Relaxed crystal structures

Nb2N3 (P-4m2), relaxed in PBEsol:
{"group": "P-4m2", "cell": {"a": 2.958, "c": 5.773}, "sites": [["Nb", "2g", 0, 0.5, 0.2432], ["N", "2g", 0, 0.5, 0.859], ["N", "1c", 0.5, 0.5, 0.5]]}

Nb4N5 (P-6m2), relaxed in r2SCAN:
{"group": "P-6m2", "cell": {"a": 2.985, "c": 12.452}, "sites": [["Nb", "2g", 0, 0, 0.1154], ["Nb", "2g", 0, 0, 0.3441], ["N", "1c", "1/3", "2/3", 0], ["N", "2h", "1/3", "2/3", 0.2273], ["N", "2h", "1/3", "2/3", 0.4448]]}

Nb4N5 (P63/mmc), no spin, relaxed in r2SCAN:
{"group": "P6_3/mmc", "cell": {"a": 2.989, "c": 24.605}, "sites": [["Nb", "4f", "1/3", "2/3", 0.0796], ["Nb", "4f", "2/3", "1/3", 0.1919], ["N", "2b", 0, 0, 0.25], ["N", "4e", 0, 0, 0.137], ["N", "4e", 0, 0, 0.028]]}

Nb2N3 (Pnma), relaxed in LDA:
{"group": "Pnma", "cell": {"a": 8.143, "b": 2.958, "c": 8}, "sites": [["Nb", "4c", 0.021, 0.25, 0.1867], ["Nb", "4c", 0.1945, 0.25, 0.5039], ["N", "4c", 0.1215, 0.25, 0.9512], ["N", "4c", 0.2777, 0.25, 0.2034], ["N", "4c", 0.4542, 0.25, 0.874]]}

Nb5N8 (Cmm2), relaxed in r2SCAN:
{"group": "Cmm2", "cell": {"a": 11.908, "b": 11.744, "c": 5.893}, "sites": [["Nb", "2b", 0, 0.5, 0.243], ["Nb", "4c", 0.25, 0.25, 0.2381], ["Nb", "4d", 0.2439, 0, 0.2463], ["Nb", "4e", 0, 0.2366, 0.2409], ["Nb", "8f", 0.1251, 0.1224, 0.7663], ["Nb", "8f", 0.3757, 0.1258, 0.76], ["N", "2a", 0, 0, 0.8276], ["N", "2b", 0, 0.5, 0.8616], ["N", "4c", 0.25, 0.25, 0.853], ["N", "4d", 0.2529, 0, 0.8664], ["N", "4e", 0, 0.2496, 0.8616], ["N", "8f", 0.1327, 0.1285, 0.1342], ["N", "8f", 0.3766, 0.1273, 0.1427], ["N", "4d", 0.1461, 0, 0.5126], ["N", "4d", 0.3779, 0, 0.5014], ["N", "8f", 0.1238, 0.2479, 0.5011]]}

Nb2N3 (P42/nmc), relaxed in r2SCAN:
{"group": "P4_2/nmc", "origin": 1, "cell": {"a": 2.975, "c": 11.61}, "sites": [["Nb", "4d", 0, 0.5, 0.1286], ["N", "4d", 0, 0.5, 0.3206], ["N", "2a", 0, 0, 0]]}

Nb2N3 (Immm), relaxed in r2SCAN:
{"group": "Immm", "cell": {"a": 3.085, "b": 9.866, "c": 3.961}, "sites": [["Nb", "4g", 0, 0.3534, 0], ["N", "2c", 0.5, 0.5, 0], ["N", "4h", 0, 0.3051, 0.5]]}

Nb2N3 (Fddd), relaxed in r2SCAN:
{"group": "Fddd", "origin": 1, "cell": {"a": 8.613, "b": 6.201, "c": 18.18}, "sites": [["Nb", "16g", 0, 0, 0.0883], ["Nb", "16g", 0, 0, 0.2595], ["N", "16f", 0, 0.2254, 0], ["N", "32h", 0.0081, 0.2386, 0.1712]]}
